Relaxed structures: Fm-3m CaF2(111) on R-3 NaBiO3(0001)

7 cells of CaF2(111) on 3 of NaBiO3(0001), with [12-3] along [10-10]; the film is strained by −4.8% and −4.8% in the plane and +5.4% along its normal. The learned potential PET-MAD placed the film on the substrate, for up to three pairs of terminations. DFT then relaxed up to 6 Å on each side of the interface, with the rest of the substrate held and the rest of the film rigid, and the same atoms of each slab alone.

The interface (24 Bi, 42 Ca, 84 F, 24 Na and 72 O atoms), relaxed in r2SCAN+rVV10:
246
Lattice="0 9.6631 0 -8.3685 -4.8316 0 0 0 53.76" pbc="T T F"
Na -5.58 -0.002 6.884
Na -2.791 4.829 6.884
Na -0.001 9.661 6.884
O -7.279 -3.023 7.613
O -4.554 -1.851 7.612
O -7.692 0.036 7.612
O -2.113 0.036 7.612
O -4.49 1.809 7.613
O -7.344 2.981 7.612
O -1.765 2.981 7.612
O -4.902 4.868 7.612
O -1.7 6.64 7.613
Bi -5.578 3.22 8.708
Bi 0.001 3.22 8.708
Bi -2.789 8.052 8.708
Bi -8.367 1.61 8.878
Bi -2.788 1.61 8.878
Bi -5.578 6.442 8.878
O -6.678 -1.796 9.983
O -3.473 -0.055 9.984
O -6.584 1.847 9.983
O -1.004 1.847 9.983
O -3.888 3.036 9.983
O -6.263 4.776 9.984
O -0.684 4.776 9.984
O -3.794 6.679 9.983
O -1.099 7.868 9.983
Na -5.58 -0.001 11.001
Na -0.001 -0.001 11.001
Na -2.791 4.83 11.001
Na -2.789 -1.611 11.873
Na -5.579 3.221 11.873
Na 0 3.221 11.873
O -7.396 -3.474 12.865
O -4.889 -1.521 12.865
O -7.241 0.163 12.865
O -1.662 0.163 12.865
O -4.606 1.358 12.865
O -7.679 3.31 12.865
O -2.1 3.311 12.865
O -4.452 4.995 12.865
O -1.817 6.189 12.865
Bi -5.579 -3.221 13.876
Bi -2.789 1.61 13.876
Bi 0 6.442 13.876
Bi -5.579 0 14.226
Bi 0 0 14.226
Bi -2.789 4.832 14.226
O -6.269 -1.7 15.237
O -3.762 0.253 15.237
O -6.707 1.447 15.237
O -1.127 1.447 15.237
O -3.479 3.132 15.237
O -6.552 5.084 15.237
O -0.973 5.084 15.237
O -3.917 6.279 15.237
O -0.69 7.963 15.237
Na -2.789 -1.611 16.229
Na -5.579 3.221 16.229
Na 0 3.221 16.229
Na -5.579 -3.221 17.083
Na -2.789 1.61 17.083
Na 0 6.442 17.083
O -7.679 -3.132 18.076
O -4.452 -1.447 18.076
O -7.396 -0.253 18.076
O -1.817 -0.253 18.076
O -4.889 1.7 18.076
O -7.241 3.384 18.076
O -1.662 3.385 18.076
O -4.606 4.579 18.076
O -2.1 6.532 18.076
Bi -5.579 0 19.086
Bi 0 0 19.086
Bi -2.789 4.832 19.086
Bi -2.789 -1.611 19.437
Bi -5.579 3.221 19.437
Bi 0 3.221 19.437
O -6.552 -1.358 20.447
O -3.917 -0.163 20.447
O -6.269 1.521 20.447
O -0.69 1.521 20.447
O -3.762 3.474 20.447
O -6.707 4.668 20.447
O -1.127 4.668 20.447
O -3.479 6.353 20.447
O -0.973 8.306 20.447
Na -8.367 1.615 21.441
Na -2.79 1.611 21.441
Na -5.576 6.441 21.444
Na -8.367 -4.808 22.313
Na -5.588 -0.006 22.313
Na -2.768 4.831 22.319
O -7.682 0.054 23.349
O -4.466 1.778 23.316
O -7.38 2.998 23.316
O -1.762 2.985 23.346
O -4.878 4.911 23.314
O -7.272 -3.025 23.361
O -4.573 -1.819 23.38
O -2.076 0.055 23.377
O -1.698 6.629 23.368
Bi -5.572 3.228 24.385
Bi -8.361 -1.597 24.471
Bi -2.783 -1.603 24.467
Bi -8.355 1.624 24.627
Bi -2.787 1.628 24.628
Bi -5.574 6.438 24.635
O -6.561 1.848 25.649
O -3.886 3.062 25.65
O -6.265 4.769 25.66
O -0.617 4.817 25.744
O -6.682 -1.859 25.753
O -3.403 -0.027 25.766
O -1.062 1.926 25.759
O -3.821 6.712 25.751
O -1.101 7.83 25.757
Na -5.58 -0.026 26.344
Na -0.018 0.055 26.317
Na -2.739 4.832 26.417
F -0.927 -0.004 28.345
F -4.849 -0.652 28.353
F -2.324 5.952 28.353
F -8.266 -1.43 28.583
F -7.043 2.007 28.634
F -3.486 2.777 28.616
F -5.896 5.44 28.647
Ca -2.696 -1.448 28.796
Ca -6.283 -2.13 29.41
Ca -1.491 2.014 29.38
Ca -0.303 5.466 29.402
Ca -5.044 1.344 29.498
Ca -7.476 4.049 29.522
Ca -3.914 4.809 29.553
F -3.026 0.461 30.083
F -4.16 6.999 30.128
F -0.891 7.569 30.112
F -7.895 -3.515 30.315
F -6.659 -0.06 30.316
F -1.886 4.098 30.327
F -5.477 3.392 30.385
F -6.241 -2.152 31.818
F -5.02 1.314 31.842
F -1.538 1.993 31.815
F -7.508 4.045 31.85
F -0.295 5.516 31.818
F -3.902 4.832 31.863
F -2.689 -1.428 31.998
Ca -7.876 -3.505 32.695
Ca -6.671 -0.054 32.69
Ca -3.069 0.612 32.733
Ca -5.479 3.395 32.749
Ca -1.887 4.088 32.698
Ca -4.27 6.883 32.734
Ca -0.731 7.537 32.73
F -8.266 -1.434 33.541
F -4.715 -0.726 33.604
F -1.066 -0.033 33.605
F -7.067 2.007 33.573
F -3.48 2.717 33.576
F -5.89 5.469 33.573
F -2.287 6.125 33.603
F -7.869 -3.502 35.146
F -6.673 -0.051 35.146
F -3.087 0.639 35.146
F -5.478 3.4 35.146
F -1.891 4.09 35.146
F -4.282 6.851 35.146
F -0.696 7.541 35.146
Ca -8.268 -1.432 36.01
Ca -4.681 -0.742 36.01
Ca -1.095 -0.052 36.01
Ca -7.072 2.019 36.01
Ca -3.486 2.709 36.01
Ca -5.877 5.47 36.01
Ca -2.29 6.161 36.01
F -6.275 -2.122 36.873
F -2.688 -1.432 36.873
F -5.079 1.329 36.873
F -1.493 2.019 36.873
F -7.47 4.09 36.873
F -3.884 4.78 36.873
F -0.297 5.471 36.873
F -8.267 -1.432 38.45
F -4.681 -0.741 38.45
F -1.094 -0.051 38.45
F -7.072 2.019 38.45
F -3.485 2.71 38.45
F -5.876 5.471 38.45
F -2.29 6.161 38.45
Ca -6.275 -2.122 39.313
Ca -2.689 -1.432 39.313
Ca -5.08 1.329 39.313
Ca -1.493 2.019 39.313
Ca -7.471 4.09 39.313
Ca -3.884 4.78 39.313
Ca -0.298 5.47 39.313
F -7.869 -3.502 40.177
F -6.673 -0.051 40.177
F -3.087 0.639 40.177
F -5.478 3.4 40.177
F -1.891 4.09 40.177
F -4.282 6.851 40.177
F -0.696 7.541 40.177
F -6.272 -2.124 41.752
F -2.686 -1.434 41.752
F -5.077 1.327 41.752
F -1.49 2.017 41.752
F -7.468 4.088 41.752
F -3.881 4.778 41.752
F -0.295 5.468 41.752
Ca -7.863 -3.503 42.624
Ca -6.668 -0.052 42.624
Ca -3.081 0.638 42.624
Ca -5.472 3.399 42.624
Ca -1.886 4.089 42.624
Ca -4.277 6.85 42.624
Ca -0.69 7.54 42.624
F -8.265 -1.433 43.485
F -4.678 -0.742 43.485
F -1.091 -0.052 43.485
F -7.069 2.018 43.485
F -3.483 2.709 43.485
F -5.873 5.47 43.485
F -2.287 6.16 43.485
F -7.873 -3.5 45.039
F -6.678 -0.049 45.039
F -3.091 0.641 45.039
F -5.482 3.402 45.039
F -1.896 4.092 45.039
F -4.287 6.853 45.039
F -0.7 7.543 45.039
Ca -8.271 -1.432 45.917
Ca -4.684 -0.742 45.917
Ca -1.098 -0.051 45.917
Ca -7.075 2.019 45.917
Ca -3.489 2.71 45.917
Ca -5.88 5.47 45.917
Ca -2.293 6.161 45.917
F -6.279 -2.117 46.821
F -2.693 -1.427 46.821
F -5.084 1.334 46.821
F -1.497 2.024 46.821
F -7.475 4.095 46.821
F -3.888 4.785 46.821
F -0.302 5.475 46.821

The strained slab of Fm-3m CaF2(111) alone (42 Ca and 84 F atoms), relaxed in r2SCAN+rVV10:
126
Lattice="0 9.6631 0 -8.3685 -4.8316 0 0 0 32" pbc="T T F"
F -8.258 -1.423 6.865
F -4.671 -0.733 6.865
F -1.085 -0.043 6.865
F -7.062 2.028 6.865
F -3.476 2.718 6.865
F -5.867 5.479 6.865
F -2.28 6.169 6.865
Ca -6.266 -2.113 7.76
Ca -2.679 -1.423 7.76
Ca -5.07 1.338 7.76
Ca -1.483 2.028 7.76
Ca -7.461 4.099 7.76
Ca -3.875 4.789 7.76
Ca -0.288 5.479 7.761
F -7.859 -3.494 8.628
F -6.664 -0.043 8.628
F -3.077 0.648 8.629
F -5.468 3.408 8.628
F -1.882 4.099 8.628
F -4.273 6.859 8.628
F -0.686 7.55 8.628
F -6.268 -2.114 10.181
F -2.682 -1.424 10.181
F -5.072 1.337 10.181
F -1.486 2.027 10.181
F -7.464 4.098 10.181
F -3.877 4.788 10.181
F -0.291 5.479 10.181
Ca -7.862 -3.494 11.049
Ca -6.667 -0.043 11.049
Ca -3.08 0.647 11.049
Ca -5.471 3.408 11.049
Ca -1.885 4.098 11.049
Ca -4.276 6.859 11.049
Ca -0.689 7.549 11.049
F -8.261 -1.424 11.913
F -4.674 -0.734 11.913
F -1.088 -0.043 11.913
F -7.065 2.027 11.913
F -3.479 2.718 11.913
F -5.87 5.478 11.913
F -2.283 6.169 11.913
F -7.865 -3.495 13.482
F -6.669 -0.044 13.482
F -3.083 0.646 13.482
F -5.474 3.407 13.482
F -1.887 4.097 13.482
F -4.278 6.858 13.482
F -0.692 7.548 13.482
Ca -8.264 -1.425 14.346
Ca -4.677 -0.735 14.346
Ca -1.091 -0.045 14.346
Ca -7.068 2.026 14.346
Ca -3.482 2.716 14.346
Ca -5.873 5.477 14.346
Ca -2.286 6.168 14.346
F -6.271 -2.115 15.209
F -2.684 -1.425 15.209
F -5.075 1.336 15.209
F -1.489 2.026 15.209
F -7.466 4.097 15.209
F -3.88 4.787 15.209
F -0.293 5.478 15.209
F -8.263 -1.425 16.786
F -4.677 -0.734 16.786
F -1.09 -0.044 16.786
F -7.068 2.026 16.786
F -3.481 2.717 16.786
F -5.872 5.478 16.786
F -2.286 6.168 16.786
Ca -6.271 -2.115 17.649
Ca -2.685 -1.425 17.649
Ca -5.076 1.336 17.649
Ca -1.489 2.026 17.649
Ca -7.467 4.097 17.649
Ca -3.88 4.787 17.649
Ca -0.294 5.477 17.649
F -7.865 -3.495 18.513
F -6.669 -0.044 18.513
F -3.083 0.646 18.513
F -5.474 3.407 18.513
F -1.887 4.097 18.513
F -4.278 6.858 18.513
F -0.692 7.548 18.513
F -6.268 -2.117 20.089
F -2.682 -1.427 20.089
F -5.073 1.334 20.089
F -1.486 2.024 20.089
F -7.464 4.095 20.089
F -3.877 4.785 20.089
F -0.291 5.476 20.089
Ca -7.859 -3.496 20.961
Ca -6.664 -0.045 20.961
Ca -3.077 0.645 20.961
Ca -5.468 3.406 20.961
Ca -1.882 4.096 20.961
Ca -4.273 6.857 20.961
Ca -0.686 7.547 20.961
F -8.261 -1.426 21.821
F -4.674 -0.735 21.821
F -1.087 -0.045 21.821
F -7.065 2.025 21.821
F -3.478 2.716 21.821
F -5.87 5.477 21.821
F -2.283 6.167 21.821
F -7.869 -3.493 23.375
F -6.674 -0.042 23.375
F -3.087 0.648 23.375
F -5.478 3.409 23.375
F -1.892 4.099 23.375
F -4.283 6.86 23.375
F -0.696 7.55 23.375
Ca -8.267 -1.425 24.253
Ca -4.68 -0.735 24.253
Ca -1.094 -0.044 24.253
Ca -7.071 2.026 24.253
Ca -3.485 2.716 24.253
Ca -5.876 5.477 24.253
Ca -2.289 6.168 24.253
F -6.275 -2.11 25.157
F -2.689 -1.42 25.157
F -5.08 1.341 25.157
F -1.493 2.031 25.157
F -7.471 4.102 25.157
F -3.884 4.792 25.157
F -0.298 5.482 25.157
